Relaxed structures from a DFT study of an O vacancy in a stack of amorphous Al2O3 between TiN(001) electrodes with 5.2 more O per nm²

They can include metastable forms and reference structures, such as a clean host or a free molecule. Learned potentials proposed many of the starting structures, and made any amorphous part.

A periodic cell (Al68N65O113Ti65), relaxed in r2SCAN:
311
Lattice="10.79 0 0 0 10.79 0 0.1492 -0.0123 27.499" pbc="T T T"
Ti 8.826 4.164 0.023
N 0.967 0.549 0.141
N 9.305 2.185 0.138
N 6.794 3.827 0.148
N 0.165 4.614 0.106
Ti 2.305 5.037 0.083
N 4.319 5.471 0.093
N 8.481 6.359 0.115
Ti 10.615 6.857 0.089
Ti 8.059 8.489 0.068
N 7.62 10.47 0.149
N 5.146 1.328 0.159
N 2.664 2.985 0.155
N 1.831 7.165 0.238
N 5.936 7.964 0.194
N 10.114 8.849 0.185
N 3.49 9.623 0.206
N 8.869 4.243 2.142
N 9.702 0.111 2.204
Ti 0.972 0.543 2.235
N 3.069 0.925 2.216
Ti 5.143 1.352 2.215
N 7.211 1.757 2.213
Ti 9.29 2.147 2.219
N 0.581 2.586 2.193
Ti 2.685 2.978 2.228
N 4.725 3.408 2.249
Ti 6.765 3.806 2.219
Ti 0.173 4.616 2.198
N 2.243 5.065 2.192
Ti 4.326 5.471 2.241
N 6.382 5.904 2.166
Ti 8.443 6.329 2.196
N 10.539 6.743 2.189
N 3.896 7.56 2.228
Ti 5.92 7.985 2.226
N 8.037 8.411 2.181
N 1.41 9.247 2.223
Ti 3.481 9.65 2.24
N 5.552 10.062 2.216
Ti 7.628 10.498 2.237
Ti 1.862 7.173 2.259
Ti 10.13 8.868 2.262
Ti 9.706 0.106 4.336
N 0.989 0.514 4.332
N 5.141 1.338 4.332
N 9.291 2.172 4.321
N 2.648 3 4.332
N 6.796 3.832 4.334
Ti 8.877 4.253 4.325
N 0.161 4.665 4.313
Ti 2.228 5.075 4.314
Ti 6.386 5.903 4.322
N 8.459 6.327 4.311
Ti 10.53 6.738 4.299
N 1.817 7.153 4.349
N 5.968 7.983 4.329
Ti 8.041 8.403 4.311
Ti 1.402 9.227 4.337
N 3.478 9.639 4.339
N 7.63 10.476 4.337
Ti 3.071 0.92 4.361
Ti 7.211 1.757 4.366
Ti 0.58 2.592 4.368
Ti 4.722 3.41 4.402
N 4.309 5.488 4.352
Ti 3.892 7.567 4.375
N 10.118 8.82 4.35
Ti 5.553 10.056 4.356
Ti 0.981 0.483 6.436
Ti 5.141 1.314 6.44
Ti 9.303 2.143 6.433
Ti 2.64 2.999 6.437
Ti 0.161 4.701 6.411
Ti 8.486 6.372 6.413
N 10.526 6.747 6.447
Ti 5.981 7.996 6.412
Ti 3.462 9.629 6.429
Ti 7.662 10.457 6.428
N 9.71 0.093 6.473
N 3.061 0.919 6.497
N 7.219 1.749 6.503
N 0.574 2.595 6.488
N 4.715 3.41 6.523
Ti 6.795 3.845 6.455
N 8.88 4.257 6.47
N 2.224 5.078 6.49
Ti 4.285 5.5 6.47
N 6.387 5.918 6.477
Ti 1.777 7.161 6.455
N 3.889 7.566 6.504
N 8.048 8.409 6.486
Ti 10.118 8.818 6.46
N 1.397 9.223 6.479
N 5.559 10.052 6.484
N 1.024 0.513 8.497
N 5.131 1.325 8.512
N 9.295 2.171 8.478
N 2.64 2.987 8.542
N 6.795 3.831 8.513
N 8.45 6.363 8.482
N 1.786 7.143 8.497
N 5.989 7.986 8.5
N 10.098 8.821 8.541
N 3.478 9.63 8.506
Ti 7.241 1.673 8.605
Ti 0.595 2.585 8.617
Ti 4.63 3.342 8.573
Ti 8.944 4.264 8.565
N 0.144 4.7 8.557
N 4.31 5.484 8.552
Ti 6.446 6.028 8.623
N 7.651 10.481 8.573
Ti 3.063 0.877 8.68
Ti 3.894 7.602 8.655
Ti 5.539 10.036 8.723
Ti 2.16 5.111 8.751
Ti 8.023 8.45 8.825
Ti 1.406 9.201 8.811
Ti 9.776 0.114 8.874
Ti 10.449 6.777 8.958
Al 6.803 3.881 10.438
O 7.135 2.067 10.519
O 8.633 4.201 10.502
O 2.517 5.175 10.538
O 6.287 5.665 10.458
O 3.922 7.338 10.549
O 1.579 9.031 10.526
O 5.503 9.916 10.542
O 10.038 0.19 10.572
O 3.128 0.958 10.63
O 0.475 2.632 10.578
O 4.964 3.592 10.748
O 10.143 6.862 10.682
Al 4.435 5.568 10.777
O 7.869 8.421 10.768
Al 1.84 1.879 11.51
Al 9.934 3.493 11.459
Al 2.649 8.136 11.573
Al 4.446 0.21 11.714
Al 9.235 7.889 11.822
Al 7.631 1.18 11.949
Al 6.822 9.513 11.88
O 2.487 3.341 12.234
Al 1.81 5.035 12.241
O 8.39 10.432 12.29
O 6.144 0.359 12.413
O 8.961 2.3 12.428
O 3.615 9.442 12.356
Al 10.238 10.677 12.361
O 0.073 4.588 12.455
O 4.446 5.263 12.537
O 1.967 6.818 12.545
O 10.513 8.934 12.513
Al 4.211 3.4 12.591
O 1.07 0.8 12.654
O 4.239 1.595 12.937
O 6.038 8.561 13.226
O 8.608 7.742 13.514
Al 4.385 8.779 13.801
O 10.03 0.493 14.173
Al 9.28 2.419 14.177
Al 10.41 8.283 14.175
O 8.916 4.208 14.316
Al 10.753 4.623 14.339
O 1.9 4.937 14.268
Al 4.804 5.637 14.329
Al 0.98 1.228 14.443
O 4.391 3.846 14.436
Al 1.96 6.851 14.434
O 3.831 7.196 14.392
O 1.469 8.617 14.443
O 0.167 2.802 14.528
O 6.55 6.082 14.504
O 10.696 6.516 14.459
Al 7.117 7.942 14.518
Al 4.091 1.1 14.651
O 2.587 1.982 14.823
O 3.856 10.106 14.898
O 8.05 1.569 15.084
Al 2.775 3.672 15.205
Al 7.818 5.125 15.299
O 7.421 9.69 15.301
Al 8.886 10.664 15.409
Al 2.288 9.558 15.644
O 9.88 9.061 15.688
O 1.329 0.193 15.883
O 5.228 1.494 15.937
Al 6.794 2.234 16.03
O 1.545 6.782 16.208
O 6.103 7.941 16.181
O 6.958 3.945 16.274
O 10.703 4.664 16.331
O 8.698 6.305 16.32
Al 10.557 6.41 16.287
O 4.391 5.527 16.456
O 2.355 3.682 16.961
Al 6.916 9.341 16.967
Al 5.47 6.662 17.166
O 2.815 8.8 17.177
O 8.912 0.079 17.259
Al 0.621 3.612 17.506
Al 9.816 9.218 17.486
Al 1.325 0.683 17.642
O 10.81 1.948 17.556
O 3.276 0.875 17.806
Al 5.088 1.415 17.831
O 6.973 1.877 17.774
Al 3.613 4.668 17.835
Al 1.734 7.415 17.806
O 10.539 7.444 17.837
O 8.153 8.487 17.945
Al 8.286 6.716 18.003
O 0.588 9.862 18.018
O 5.663 10.18 17.969
O 6.747 5.834 18.12
O 4.865 3.334 18.166
Al 6.866 3.832 18.157
Al 4.148 9.219 18.209
Al 9.009 1.656 18.277
O 8.727 3.52 18.364
O 2.387 5.873 18.475
O 4.732 7.563 18.498
O 0.39 3.953 19.309
O 1.469 0.709 19.546
O 9.199 6.141 19.464
Al 3.201 1.01 19.611
O 1.45 7.83 19.621
O 5.026 1.246 19.736
Al 9.461 4.384 19.692
O 4.332 5.265 19.806
Al 0.952 9.777 19.781
O 3.727 9.885 19.802
O 6.617 3.78 19.907
Al 10.457 7.407 19.9
O 9.208 1.22 20.036
Al 4.843 3.385 20.147
Al 5.277 6.88 20.118
O 10 9.193 20.054
O 3.064 2.764 20.175
Al 2.764 6.271 20.167
Al 5.647 10.298 20.25
O 6.208 8.512 20.379
Al 1.531 3.47 20.628
Al 8.838 10.326 21.005
O 3.753 7.458 21.089
O 7.103 0.148 21.181
O 1.856 5.139 21.196
O 8.91 3.876 21.309
O 6.559 6.194 21.269
O 1.666 9.765 21.42
Al 6.914 4.376 21.537
O 10.646 6.85 21.642
Al 3.387 9.161 21.622
Al 9.642 2.107 21.652
Al 6.982 7.846 21.814
O 0.559 2.667 21.853
O 5.341 3.461 21.928
O 4.889 10.099 21.927
O 8.502 8.69 22.022
O 9.906 0.314 22.239
Al 0.942 5.758 22.539
Al 6.034 0.398 22.687
Al 0.672 10.437 22.74
Al 9.755 7.791 22.876
O 7.293 4.626 23.283
O 4.722 1.371 23.439
O 9.036 2.439 23.399
O 2.757 3.512 23.444
O 1.635 0.916 23.522
Al 4.499 3.323 23.542
O 6.418 7.741 23.509
O 0.239 8.862 23.498
O 3.038 9.432 23.476
Al 1.243 2.707 23.624
O 0.138 4.569 23.61
O 2.012 6.717 23.568
Al 9.014 4.313 23.657
O 9.009 6.45 23.727
O 4.688 5.29 23.801
O 7.336 10.63 23.801
Al 3.304 0.374 23.995
Al 6.29 5.949 23.975
Al 1.84 8.362 24.237
Al 8.524 1.077 24.451
Al 3.247 5.864 24.57
Al 6.951 9.05 24.639
O 0.692 2.874 25.438
O 4.867 3.315 25.404
O 9.714 0.256 25.465
O 9.2 4.523 25.525
Al 0.339 4.762 25.508
Al 8.75 6.478 25.52
O 3.761 7.309 25.509
O 7.441 1.824 25.613
O 6.908 6.02 25.621
O 8.231 8.297 25.618
O 5.67 9.722 25.614
O 3.253 0.768 25.675
O 2.141 5.088 25.696
O 10.631 6.557 25.752
O 1.575 9.111 25.751
Ti 4.886 3.369 27.112
Ti 9.855 0.107 27.223
Ti 7.33 1.727 27.34
Ti 0.748 2.515 27.273
Ti 3.986 7.547 27.26
Ti 3.236 0.912 27.386
Ti 5.651 10.002 27.353
Ti 6.476 5.91 27.479
Ti 1.558 9.264 27.466

A periodic cell (Al68N65O113Ti65), relaxed in HSE06:
311
Lattice="10.79 0 0 0 10.79 0 0.1492 -0.0123 27.499" pbc="T T T"
Ti 6.329 5.943 0.017
Ti 8.836 4.138 0.067
N 0.165 4.619 0.148
Ti 2.295 5.04 0.119
N 4.319 5.461 0.141
Ti 10.614 6.841 0.133
Ti 8.055 8.5 0.103
N 0.97 0.544 0.172
N 5.142 1.329 0.196
N 9.299 2.187 0.171
N 2.669 2.986 0.192
N 6.805 3.829 0.193
N 8.473 6.367 0.16
N 5.935 7.959 0.231
N 10.111 8.835 0.228
N 3.479 9.632 0.239
N 7.622 10.464 0.191
N 1.817 7.163 0.279
N 9.697 0.112 2.209
N 3.069 0.928 2.233
Ti 5.165 1.379 2.239
N 7.212 1.751 2.229
N 0.578 2.588 2.213
Ti 6.738 3.821 2.246
N 8.87 4.246 2.159
Ti 0.18 4.616 2.249
N 2.244 5.06 2.214
N 6.376 5.907 2.177
Ti 8.424 6.344 2.234
N 10.538 6.742 2.214
N 3.89 7.56 2.24
N 8.033 8.407 2.201
N 1.41 9.25 2.23
N 5.548 10.056 2.244
Ti 0.946 0.519 2.258
Ti 9.267 2.128 2.263
Ti 2.713 2.952 2.257
N 4.722 3.401 2.256
Ti 4.34 5.437 2.28
Ti 1.872 7.201 2.291
Ti 5.891 7.962 2.264
Ti 10.155 8.886 2.288
Ti 3.443 9.681 2.268
Ti 7.659 10.482 2.27
Ti 9.703 0.134 4.346
N 0.993 0.516 4.341
N 5.131 1.333 4.335
N 9.294 2.168 4.329
N 2.643 2.999 4.33
N 6.797 3.825 4.344
Ti 8.923 4.234 4.334
N 0.158 4.665 4.321
Ti 2.18 5.086 4.329
Ti 6.407 5.922 4.326
N 8.459 6.325 4.32
Ti 10.508 6.688 4.31
N 5.971 7.982 4.331
Ti 8.003 8.428 4.329
Ti 1.417 9.206 4.346
N 3.473 9.633 4.344
N 7.627 10.482 4.346
Ti 3.08 0.892 4.375
Ti 7.203 1.73 4.374
Ti 0.585 2.634 4.376
Ti 4.695 3.397 4.429
N 4.303 5.492 4.361
N 1.808 7.151 4.356
Ti 3.917 7.596 4.385
N 10.11 8.818 4.354
Ti 5.54 10.043 4.364
Ti 0.947 0.45 6.426
Ti 5.164 1.361 6.428
Ti 9.272 2.13 6.411
Ti 2.676 2.983 6.42
Ti 6.751 3.866 6.449
Ti 0.167 4.714 6.381
Ti 8.469 6.388 6.4
N 10.524 6.745 6.445
Ti 1.783 7.182 6.445
Ti 5.95 7.963 6.39
Ti 3.423 9.652 6.413
Ti 7.698 10.434 6.41
N 9.705 0.091 6.481
N 3.058 0.917 6.498
N 7.218 1.739 6.503
N 0.57 2.59 6.482
N 4.711 3.403 6.533
N 8.882 4.256 6.468
N 2.218 5.074 6.489
Ti 4.301 5.454 6.46
N 6.386 5.926 6.481
N 3.885 7.566 6.503
N 8.039 8.407 6.487
Ti 10.141 8.822 6.455
N 1.398 9.223 6.486
N 5.556 10.049 6.471
N 1.024 0.504 8.474
N 5.127 1.331 8.49
N 9.29 2.167 8.455
N 2.642 2.983 8.528
N 6.795 3.83 8.476
Ti 8.972 4.233 8.541
N 0.137 4.705 8.54
N 4.309 5.479 8.529
N 8.442 6.364 8.458
N 1.781 7.149 8.473
N 5.981 7.982 8.485
N 10.101 8.826 8.518
N 3.468 9.628 8.484
N 7.651 10.489 8.55
Ti 7.232 1.649 8.583
Ti 0.6 2.61 8.593
Ti 4.6 3.334 8.564
Ti 6.459 6.043 8.61
Ti 3.914 7.611 8.634
Ti 3.054 0.866 8.655
Ti 2.14 5.113 8.726
Ti 5.533 10.026 8.693
Ti 7.994 8.466 8.8
Ti 1.412 9.178 8.799
Ti 9.792 0.129 8.855
Ti 10.422 6.774 8.926
Al 6.8 3.877 10.386
O 6.289 5.658 10.422
O 10.033 0.191 10.543
O 7.134 2.066 10.482
O 0.469 2.636 10.548
O 8.635 4.188 10.461
O 2.499 5.174 10.504
O 3.922 7.327 10.514
O 1.589 9.016 10.498
O 5.497 9.923 10.508
O 3.119 0.959 10.605
O 10.121 6.886 10.638
O 4.953 3.591 10.693
Al 4.428 5.55 10.73
O 7.858 8.435 10.738
Al 9.927 3.488 11.437
Al 1.83 1.881 11.486
Al 2.66 8.124 11.546
Al 4.443 0.212 11.686
Al 9.228 7.914 11.793
Al 7.626 1.183 11.915
Al 6.81 9.52 11.855
O 2.477 3.344 12.21
Al 1.796 5.037 12.212
O 3.619 9.436 12.33
O 8.382 10.439 12.261
Al 10.224 10.688 12.34
O 6.139 0.366 12.379
O 8.945 2.307 12.412
O 10.851 4.585 12.435
O 4.462 5.249 12.498
O 1.969 6.816 12.525
O 10.507 8.948 12.498
O 1.048 0.815 12.636
Al 4.194 3.405 12.574
O 4.241 1.602 12.919
O 6.037 8.574 13.215
O 8.607 7.754 13.489
Al 4.379 8.781 13.781
O 10.017 0.501 14.16
Al 9.269 2.42 14.164
O 1.881 4.941 14.245
Al 10.402 8.29 14.158
O 8.912 4.209 14.31
Al 10.743 4.623 14.321
Al 4.809 5.642 14.294
Al 0.968 1.227 14.431
O 4.365 3.865 14.416
O 10.696 6.522 14.445
Al 1.952 6.852 14.417
O 3.83 7.192 14.362
O 1.467 8.617 14.437
O 0.157 2.802 14.517
O 6.555 6.079 14.481
Al 7.119 7.944 14.502
Al 4.086 1.105 14.636
O 2.577 1.981 14.798
O 3.848 10.108 14.878
O 8.042 1.575 15.081
Al 2.75 3.673 15.173
Al 7.815 5.126 15.297
O 7.42 9.688 15.299
Al 8.877 10.673 15.403
Al 2.289 9.554 15.643
O 9.878 9.075 15.67
O 1.333 0.195 15.879
O 5.215 1.512 15.927
Al 6.789 2.236 16.035
O 1.547 6.787 16.2
O 6.115 7.924 16.171
O 6.963 3.945 16.276
O 10.703 4.666 16.326
O 8.705 6.309 16.303
Al 10.561 6.411 16.27
O 4.407 5.538 16.456
O 2.347 3.695 16.933
Al 6.906 9.328 16.956
Al 5.495 6.654 17.177
O 2.816 8.805 17.188
O 8.919 0.092 17.253
Al 0.62 3.616 17.502
Al 9.813 9.219 17.464
Al 1.331 0.678 17.643
O 10.822 1.95 17.567
O 3.269 0.896 17.807
Al 5.083 1.418 17.831
O 6.945 1.888 17.777
Al 3.604 4.673 17.795
Al 1.725 7.417 17.804
O 10.53 7.446 17.816
O 8.156 8.491 17.936
O 5.65 10.177 17.93
Al 8.318 6.719 17.991
O 0.574 9.863 18.022
O 6.781 5.829 18.11
O 4.845 3.358 18.186
Al 6.865 3.832 18.166
Al 4.16 9.213 18.219
Al 9.035 1.649 18.292
O 8.726 3.501 18.379
O 2.407 5.881 18.475
O 4.763 7.564 18.511
O 0.393 3.952 19.31
O 1.477 0.701 19.542
O 9.22 6.139 19.465
Al 3.205 1.022 19.607
O 1.432 7.822 19.621
O 5.026 1.236 19.73
Al 9.46 4.377 19.697
Al 0.94 9.781 19.784
O 3.735 9.889 19.809
O 6.603 3.805 19.919
O 4.331 5.293 19.863
Al 10.452 7.412 19.934
O 9.204 1.211 20.054
O 9.999 9.194 20.084
O 3.062 2.769 20.197
Al 4.826 3.44 20.163
Al 2.761 6.275 20.175
Al 5.262 6.905 20.156
Al 5.626 10.318 20.295
O 6.185 8.536 20.427
Al 1.526 3.478 20.641
Al 8.835 10.335 21.033
O 3.727 7.481 21.1
O 7.092 0.153 21.227
O 1.842 5.151 21.209
O 8.901 3.863 21.307
O 6.554 6.218 21.295
O 1.658 9.777 21.423
Al 6.909 4.393 21.553
Al 3.371 9.181 21.633
Al 9.636 2.12 21.677
O 10.644 6.853 21.676
O 0.554 2.686 21.875
Al 6.974 7.864 21.85
O 5.336 3.484 21.952
O 8.5 8.694 22.047
O 4.858 10.135 21.959
O 9.906 0.328 22.259
Al 0.948 5.761 22.572
Al 6.025 0.405 22.73
Al 0.677 10.453 22.749
Al 9.751 7.796 22.903
O 7.305 4.649 23.299
O 9.029 2.448 23.434
O 1.628 0.936 23.541
O 4.72 1.39 23.479
O 2.753 3.533 23.481
O 6.427 7.753 23.55
O 0.233 8.879 23.511
O 3.011 9.454 23.493
Al 4.495 3.344 23.572
O 0.137 4.575 23.648
O 2.012 6.723 23.613
Al 1.238 2.729 23.656
Al 9.012 4.317 23.713
O 4.694 5.299 23.849
O 9.018 6.466 23.779
O 7.326 10.64 23.846
Al 3.293 0.396 24.022
Al 6.298 5.959 24.014
Al 1.82 8.378 24.251
Al 8.516 1.089 24.499
Al 3.252 5.875 24.623
Al 6.951 9.059 24.691
O 9.699 0.27 25.522
O 0.695 2.887 25.487
O 4.853 3.326 25.459
Al 0.339 4.766 25.549
O 9.2 4.525 25.574
Al 8.751 6.481 25.569
O 3.782 7.295 25.58
O 3.243 0.767 25.709
O 7.441 1.825 25.671
O 2.142 5.097 25.746
O 6.91 6.019 25.664
O 8.225 8.301 25.673
O 5.684 9.724 25.68
O 10.626 6.553 25.808
O 1.57 9.087 25.785
Ti 4.88 3.373 27.151
Ti 9.855 0.131 27.268
Ti 0.745 2.533 27.321
Ti 3.989 7.536 27.319
Ti 3.231 0.908 27.41
Ti 7.333 1.712 27.385
Ti 5.645 9.988 27.409
Ti 1.564 9.26 27.486
